Relaxed structures: P63mc BeO(11-20) on Fm-3m LiF(100)

2 cells of BeO(11-20) on 5 of LiF(100), with [1-10-1] along [01-3]; the film is strained by +1.6% and −4.8% in the plane and +1.3% along its normal. The learned potential PET-MAD placed the film on the substrate, for up to three pairs of terminations. DFT then relaxed up to 6 Å on each side of the interface, with the rest of the substrate held and the rest of the film rigid, and the same atoms of each slab alone.

The interface (48 Be, 45 F, 45 Li and 48 O atoms), relaxed in r2SCAN+rVV10:
186
Lattice="2.8046 5.6093 0 -5.6093 2.8046 0 0 0 48" pbc="T T F"
F -1.398 1.402 7.35
Li -2.803 2.803 7.432
Li 0.001 2.803 7.432
F -4.202 4.207 7.35
F -1.398 4.207 7.35
F 1.407 4.207 7.35
Li -2.803 5.607 7.432
Li 0.001 5.607 7.432
F -1.398 7.011 7.35
Li -2.803 8.412 7.432
Li -1.398 1.404 9.366
F -5.607 2.804 9.377
F -2.802 2.804 9.377
F 0.003 2.804 9.377
Li -4.203 4.209 9.366
Li -1.398 4.209 9.366
Li 1.407 4.209 9.366
F -2.802 5.609 9.377
F 0.003 5.609 9.377
Li -1.398 7.013 9.366
Li 0 0 11.366
F -1.402 1.402 11.366
Li -2.805 2.805 11.366
Li 0 2.805 11.366
F -4.207 4.207 11.366
F -1.402 4.207 11.366
F 1.402 4.207 11.366
Li -2.805 5.609 11.366
Li 0 5.609 11.366
F -1.402 7.012 11.366
F 0 0 13.349
Li -1.402 1.402 13.349
F -2.805 2.805 13.349
F 0 2.805 13.349
Li -4.207 4.207 13.349
Li -1.402 4.207 13.349
Li 1.402 4.207 13.349
F -2.805 5.609 13.349
F 0 5.609 13.349
Li -1.402 7.012 13.349
Li 0 0 15.332
F -1.402 1.402 15.332
Li -2.805 2.805 15.332
Li 0 2.805 15.332
F -4.207 4.207 15.332
F -1.402 4.207 15.332
F 1.402 4.207 15.332
Li -2.805 5.609 15.332
Li 0 5.609 15.332
F -1.402 7.012 15.332
F 0 0 17.315
Li -1.402 1.402 17.315
F -2.805 2.805 17.315
F 0 2.805 17.315
Li -4.207 4.207 17.315
Li -1.402 4.207 17.315
Li 1.402 4.207 17.315
F -2.805 5.609 17.315
F 0 5.609 17.315
Li -1.402 7.012 17.315
F -1.41 1.403 19.308
Li -5.603 2.811 19.316
Li -2.82 2.803 19.302
Li 0.006 2.788 19.302
F -4.202 4.218 19.306
F -1.399 4.204 19.272
F 1.405 4.2 19.311
Li -2.802 5.618 19.302
Li 0.009 5.613 19.301
F -1.396 7.01 19.307
Li -1.407 4.191 21.152
Li -1.434 1.426 21.311
F -5.592 2.819 21.26
F -2.787 2.844 21.302
F -0.031 2.821 21.315
Li -4.178 4.227 21.338
Li 1.403 4.181 21.289
F -2.755 5.576 21.32
F -0.035 5.568 21.306
Li -1.371 7.015 21.326
Li -0.017 0.012 23.141
F -1.447 1.384 23.212
F 1.437 4.196 23.165
F -4.188 4.245 23.318
Li 0.09 5.566 23.324
F -1.391 7.021 23.267
Li -0.004 2.71 23.392
Li -2.783 5.74 23.408
Li -2.935 2.799 23.561
F -1.212 4.119 24.062
Be -1.789 4.227 25.619
O -2.939 3.11 25.699
O -2.266 5.739 25.718
O -0.789 1.52 25.789
O 1.273 4.579 25.796
Be -2.287 1.763 25.975
Be 2.323 5.656 26.012
Be -3.73 5.993 25.988
Be -3.789 3.47 27.027
O -0.873 3.878 27.039
Be -1.709 6.496 27.037
Be -0.292 2.329 27.077
Be 0.363 4.869 27.074
O -4.31 5.058 27.107
O -0.112 6.459 27.095
O -2.242 8.08 27.111
O -2.957 3.172 28.445
Be -1.707 4.178 28.427
O -2.207 5.763 28.45
Be -2.415 1.608 28.482
O -0.808 1.558 28.466
O 1.243 4.576 28.466
Be 2.505 5.581 28.487
Be -3.81 5.811 28.485
Be -0.31 2.309 29.819
Be -3.801 3.475 29.812
O -0.858 3.875 29.808
Be 0.395 4.876 29.82
O -4.312 5.056 29.824
Be -1.711 6.507 29.814
O -0.107 6.46 29.823
O -2.252 8.079 29.824
Be -2.41 1.604 31.179
O -0.805 1.552 31.179
O -2.958 3.173 31.18
Be -1.701 4.177 31.18
O 1.249 4.575 31.18
Be 2.506 5.58 31.18
Be -3.812 5.811 31.179
O -2.208 5.759 31.179
Be -0.307 2.305 32.541
Be -3.805 3.476 32.542
O -0.854 3.874 32.542
Be 0.402 4.878 32.542
O -4.311 5.058 32.541
Be -1.709 6.512 32.541
O -0.104 6.46 32.541
O -2.257 8.081 32.542
Be -2.41 1.604 33.904
O -0.805 1.552 33.904
O -2.958 3.173 33.904
Be -1.701 4.177 33.904
O 1.249 4.575 33.904
Be 2.506 5.58 33.904
Be -3.812 5.811 33.904
O -2.208 5.759 33.904
Be -0.307 2.305 35.266
Be -3.805 3.476 35.267
O -0.854 3.874 35.267
Be 0.402 4.878 35.267
O -4.311 5.058 35.266
Be -1.709 6.512 35.266
O -0.104 6.46 35.266
O -2.257 8.081 35.267
Be -2.41 1.604 36.628
O -0.805 1.552 36.629
O -2.958 3.173 36.629
Be -1.701 4.177 36.629
O 1.249 4.575 36.629
Be 2.506 5.58 36.629
Be -3.812 5.811 36.628
O -2.208 5.759 36.629
Be -0.304 2.311 37.968
Be -3.813 3.478 37.969
O -0.859 3.873 37.987
Be 0.394 4.88 37.969
O -4.307 5.06 37.986
Be -1.707 6.518 37.968
O -0.1 6.463 37.986
O -2.261 8.08 37.987
O -0.803 1.552 39.348
O -2.959 3.171 39.349
O 1.248 4.573 39.349
O -2.205 5.759 39.348
Be -2.397 1.607 39.38
Be -1.717 4.171 39.382
Be 2.49 5.573 39.382
Be -3.799 5.814 39.38
Be -0.202 2.469 40.5
Be -3.988 3.544 40.504
Be 0.219 4.947 40.504
Be -1.605 6.676 40.5
O -0.828 3.848 40.685
O -4.317 5.024 40.685
O -0.11 6.426 40.685
O -2.231 8.055 40.685

The strained slab of P63mc BeO(11-20) alone (48 Be and 48 O atoms), relaxed in r2SCAN+rVV10:
96
Lattice="2.8046 5.6093 0 -5.6093 2.8046 0 0 0 28" pbc="T T F"
O -0.804 1.515 6.526
O -2.921 3.147 6.526
O 1.287 4.549 6.526
O -2.206 5.722 6.526
Be -2.3 1.766 6.702
Be -1.874 4.245 6.702
Be 2.333 5.647 6.702
Be -3.702 5.973 6.702
Be -0.286 2.304 7.826
Be -3.808 3.467 7.826
Be 0.399 4.87 7.826
Be -1.688 6.511 7.826
O -0.848 3.874 7.864
O -4.301 5.06 7.864
O -0.094 6.462 7.864
O -2.25 8.081 7.864
Be -2.401 1.606 9.247
O -0.795 1.556 9.232
O -2.953 3.174 9.232
Be -1.697 4.178 9.247
O 1.254 4.576 9.232
Be 2.51 5.58 9.247
Be -3.804 5.813 9.247
O -2.197 5.763 9.232
Be -0.299 2.305 10.591
Be -3.798 3.476 10.591
O -0.844 3.874 10.595
Be 0.409 4.878 10.591
O -4.303 5.058 10.595
Be -1.702 6.511 10.591
O -0.096 6.46 10.595
O -2.247 8.081 10.595
Be -2.402 1.604 11.953
O -0.797 1.552 11.953
O -2.95 3.172 11.953
Be -1.693 4.177 11.953
O 1.258 4.575 11.953
Be 2.514 5.579 11.953
Be -3.804 5.811 11.953
O -2.199 5.759 11.953
Be -0.298 2.305 13.315
Be -3.796 3.476 13.316
O -0.846 3.874 13.316
Be 0.411 4.878 13.316
O -4.303 5.058 13.315
Be -1.7 6.512 13.315
O -0.096 6.46 13.315
O -2.248 8.081 13.316
Be -2.402 1.604 14.677
O -0.797 1.552 14.678
O -2.95 3.172 14.678
Be -1.693 4.177 14.678
O 1.258 4.575 14.678
Be 2.514 5.579 14.678
Be -3.804 5.811 14.677
O -2.199 5.759 14.678
Be -0.298 2.305 16.04
Be -3.796 3.476 16.041
O -0.846 3.874 16.041
Be 0.411 4.878 16.041
O -4.303 5.058 16.04
Be -1.7 6.512 16.04
O -0.096 6.46 16.04
O -2.248 8.081 16.041
Be -2.402 1.604 17.402
O -0.797 1.552 17.403
O -2.95 3.172 17.403
Be -1.693 4.177 17.403
O 1.258 4.575 17.403
Be 2.514 5.579 17.403
Be -3.804 5.811 17.402
O -2.199 5.759 17.403
Be -0.296 2.311 18.742
Be -3.804 3.478 18.743
Be 0.402 4.88 18.743
Be -1.698 6.518 18.742
O -0.85 3.872 18.761
O -4.298 5.06 18.76
O -0.092 6.462 18.76
O -2.253 8.079 18.761
O -0.795 1.552 20.122
O -2.951 3.171 20.122
O 1.256 4.573 20.122
O -2.197 5.759 20.122
Be -2.389 1.606 20.154
Be -1.709 4.17 20.155
Be 2.498 5.572 20.155
Be -3.791 5.813 20.154
Be -0.194 2.469 21.274
Be -3.98 3.544 21.277
Be 0.227 4.946 21.277
Be -1.596 6.676 21.274
O -0.82 3.848 21.459
O -4.309 5.023 21.459
O -0.102 6.425 21.459
O -2.222 8.055 21.459
